Relaxed surfaces of AlB2P3 (Cc)

Miller indices refer to the conventional cell with roughly a = 5.9 Å, b = 10.3 Å, c = 5.9 Å, beta = 109.5°. A slab's termination, or an adsorbate's site, needn't be the most stable one. Unless it was free, the lattice is the bulk crystal's, which may come from another functional.

A (101) slab (12 Al, 24 B and 36 P atoms), relaxed in r2SCAN with the first 24 atoms held:
72
Lattice="9.6029 0 0 0 10.3741 0 0 0 22.9067" pbc="T T F"
P 3.629 0.813 10.413
P 8.431 4.374 10.413
B 4.701 2.483 10.592
B 9.503 2.704 10.592
Al 4.696 6.059 10.568
B 9.529 6.058 10.576
P 8.199 7.579 10.599
P 3.398 7.982 10.599
B 4.728 9.504 10.576
Al 9.498 9.502 10.568
P 8.325 1.123 10.767
P 3.523 4.064 10.767
P 1.207 6 12.14
P 6.008 9.561 12.14
Al 2.274 0.872 12.294
B 7.107 0.871 12.303
P 5.777 2.392 12.325
P 0.975 2.795 12.325
B 2.305 4.316 12.303
Al 7.075 4.315 12.294
B 2.279 7.67 12.319
B 7.08 7.891 12.319
P 5.902 6.31 12.494
P 1.101 9.251 12.494
P 8.563 0.796 6.82
P 3.761 4.391 6.82
P 3.381 1.243 7.098
P 8.182 3.944 7.098
P 3.31 7.483 7.157
P 8.111 8.078 7.157
Al 9.191 6.04 7.377
Al 4.39 9.522 7.377
B 9.264 2.382 7.598
B 4.463 2.805 7.598
B 4.533 5.995 7.555
B 9.334 9.566 7.555
P 6.092 6.012 8.646
P 1.291 9.549 8.646
Al 7.181 0.884 8.735
Al 2.38 4.303 8.735
B 2.356 0.861 8.823
B 7.157 4.326 8.823
P 1.035 2.401 8.939
P 5.836 2.786 8.939
B 7.123 7.68 8.908
B 2.322 7.881 8.908
P 1.164 6.279 9.027
P 5.965 9.282 9.027
P 8.384 0.849 13.865
P 3.582 4.338 13.865
B 9.455 2.524 14.001
B 4.653 2.663 14.001
B 4.631 6.034 14.001
P 3.386 7.57 13.987
P 8.187 7.992 13.987
B 9.432 9.527 14.001
Al 9.598 6.131 14.19
Al 4.797 9.43 14.19
P 3.556 1.033 14.285
P 8.357 4.154 14.285
B 1.965 0.813 15.274
B 6.766 4.374 15.274
B 1.997 7.774 15.314
B 6.799 7.787 15.314
Al 6.857 0.884 15.611
Al 2.055 4.303 15.611
P 5.881 6.064 15.613
P 1.079 9.497 15.613
P 0.834 2.299 15.759
P 5.636 2.888 15.759
P 1.144 6.364 16.261
P 5.946 9.197 16.261

A (010) slab (4 Al, 8 B and 12 P atoms), relaxed in r2SCAN:
24
Lattice="5.8789 0 0 -1.8929 5.6405 0 0 0 22.6675" pbc="T T F"
P 4.862 0.474 6.907
P 1.252 3.639 7.053
Al -0.822 2.718 7.307
B 1.234 5.523 7.445
P 1.822 0.809 8.481
B 5.826 0.055 8.661
B 1.928 2.846 8.792
P 3.806 3.661 8.972
P 4.983 0.885 10.253
Al 2.882 0.021 10.427
B 4.888 2.844 10.492
P 0.966 3.347 10.481
Al 5.822 0.021 12.241
B 1.949 2.844 12.175
P 3.905 3.347 12.186
P 2.043 0.885 12.415
P 0.867 3.661 13.695
B 4.868 2.846 13.876
B 2.886 0.055 14.006
P 4.762 0.809 14.187
B -1.706 5.523 15.223
Al 2.117 2.718 15.36
P 4.191 3.639 15.615
P 1.923 0.474 15.761

A (110) slab (12 Al, 24 B and 36 P atoms), relaxed in r2SCAN with the first 32 atoms held:
72
Lattice="5.9795 0 0 1.861 11.6097 0 0 0 28.8097" pbc="T T F"
B 1.087 4.725 11.939
P 2.987 5.282 11.915
B 2.018 10.53 11.939
P 3.917 11.087 11.915
B 5.188 2.037 12.684
P 1.073 2.815 12.659
B 6.118 7.842 12.684
P 2.003 8.62 12.659
P 5.071 0.077 13.162
P 6.001 5.881 13.162
B 4.142 5.182 13.515
B 5.073 10.987 13.515
P 4.125 3.205 13.939
P 5.055 9.01 13.939
B 2.294 2.513 14.311
B 3.225 8.318 14.311
P 2.438 0.578 14.944
P 3.368 6.383 14.944
Al 1.164 5.69 15.171
Al 2.095 11.495 15.171
P 1.45 3.51 15.798
P 2.38 9.315 15.798
Al 5.166 3.03 16.004
Al 6.097 8.835 16.004
B 3.117 0.363 16.894
P 5.016 0.92 16.871
B 4.047 6.168 16.894
P 5.947 6.725 16.871
B 2.168 3.48 17.639
P 4.033 4.258 17.615
B 3.098 9.285 17.639
P 4.963 10.063 17.615
P 6.599 10.104 7.244
B 5.076 9.091 7.74
P 4.232 0.636 7.759
P 5.02 7.165 7.794
P 3.062 4.561 8.04
B 2.408 0.497 8.242
P 3.699 10.28 8.152
B 3.278 6.492 8.254
B 1.95 9.635 8.631
P 1.189 1.846 8.906
B 1.528 3.807 8.899
P 1.979 7.667 8.965
B 5.377 0.997 9.416
B 6.244 6.844 9.393
P 6.388 4.94 10.008
Al 4.141 4.258 10.107
P 7.305 10.754 10.124
Al 5.084 10.075 10.16
P 4.475 2.083 10.797
P 5.388 7.879 10.845
Al 2.222 1.599 11.048
Al 3.122 7.399 11.032
P 2.083 1.493 18.148
P 3.01 7.318 18.171
B 0.205 0.859 18.454
B 1.142 6.599 18.456
P 1.998 10.496 18.903
P 1.096 4.632 18.97
B 6.093 9.877 19.24
B 5.217 3.953 19.271
P 6.237 7.905 19.757
P 5.464 2.048 19.872
Al 3.265 1.307 20.238
Al 4.07 6.874 20.285
Al 2.539 3.717 20.674
Al 3.29 9.989 20.792
P 4.587 4.794 21.025
P 5.458 10.7 20.984
B 1.529 8.035 21.094
P 2.919 8.062 22.163

A (33-1) slab (12 Al, 24 B and 36 P atoms), relaxed in r2SCAN with the first 24 atoms held:
72
Lattice="5.9795 0 0 -0.1684 16.723 0 0 0 22.9234" pbc="T T F"
P 5.601 0.697 10.4
P 3.519 14.843 10.421
B 3.701 0.158 10.543
Al 5.751 2.969 10.603
Al 1.749 5.756 10.61
P 3.953 6.485 10.621
B 5.658 11.305 10.622
B 1.654 14.093 10.628
P 2.034 3.489 10.657
B 3.809 8.521 10.653
P 5.64 9.292 10.803
P 1.537 12.078 10.752
P 2.588 9.299 12.141
P 4.502 11.876 12.12
Al 0.819 0.212 12.33
P 3.022 0.941 12.342
B 4.727 5.761 12.342
B 0.723 8.549 12.348
B 2.602 11.337 12.263
Al 4.652 14.148 12.323
B 2.879 2.977 12.373
P 0.935 14.667 12.377
P 4.709 3.748 12.523
P 0.606 6.534 12.472
P 1.418 11.652 6.744
P 5.397 9.291 6.881
P 4.052 14.442 6.963
P 0.133 1.009 7.168
P 3.638 6.383 7.271
Al 1.848 13.83 7.338
P 1.785 3.635 7.372
Al 3.922 16.678 7.415
B 5.737 11.103 7.544
B 3.907 8.291 7.615
B 0.058 2.872 7.725
B 1.948 5.522 7.728
P 0.522 6.291 8.65
P 4.612 3.685 8.686
B 4.664 5.666 8.833
Al 0.602 8.566 8.774
Al 2.605 11.338 8.782
B 0.789 0.146 8.915
B 2.807 2.854 8.917
P 4.814 12.09 8.947
B 4.711 14.128 8.893
P 2.658 0.872 9.015
P 2.862 9.063 8.979
P 0.589 14.857 9.034
P 1.644 3.743 13.899
P 3.591 6.326 13.877
B 1.687 5.762 13.962
P 1.9 12.144 14
B 1.812 14.12 14.05
B 3.774 0.241 14.08
B 5.735 3.026 14.131
Al 3.69 8.618 14.128
P -0.007 9.157 14.101
Al 5.657 11.438 14.141
P 5.607 1.003 14.23
P 3.556 14.983 14.21
B 4.809 14.026 15.223
B 0.725 16.692 15.173
B 1.269 8.493 15.375
B 2.959 11.348 15.377
P 0.566 14.799 15.496
Al 2.972 2.85 15.576
Al 5.095 5.676 15.558
P 2.629 0.597 15.724
P 1.247 6.588 15.818
P 4.521 12.272 16.012
P 5.147 3.457 16.072
P 2.73 9.528 16.079

A (11-1) slab (6 Al, 12 B and 18 P atoms), relaxed in r2SCAN with the first 12 atoms held:
36
Lattice="5.9795 0 0 -2.0294 6.6019 0 0 0 26.0097" pbc="T T F"
P 4.67 1.355 11.317
P 3.779 5.065 11.539
B 2.771 0.969 11.72
B 1.948 4.329 11.813
P 0.727 5.768 12.677
P 2.092 2.575 12.847
Al -0.112 1.947 13.217
B -1.138 5.236 13.245
P 0.173 0.036 14.439
P 4.725 3.581 14.401
B 2.866 2.853 14.693
Al 1.861 6.166 14.663
P -0.208 4.714 6.951
P 0.544 2.591 7.241
B 4.101 4.737 7.807
B 5.028 1.689 7.874
P 3.581 2.923 8.278
P 3.072 6.381 8.481
Al 0.831 5.764 8.768
B 1.754 2.491 8.93
P 1.703 0.803 10.003
P 1.103 3.909 10.098
Al 4.829 3.399 10.313
B 5.828 0.087 10.364
P 1.771 4.126 15.712
P 2.842 1.241 15.881
B -0.156 3.722 16.037
B 1.009 0.516 16.169
P -0.235 1.935 17.079
P -0.816 5.347 17.14
B 3.848 1.457 17.592
Al 2.999 4.663 17.774
B 0.562 5.214 18.455
Al 0.975 3.104 18.749
P 1.884 6.452 18.761
P 3.239 2.73 19.028
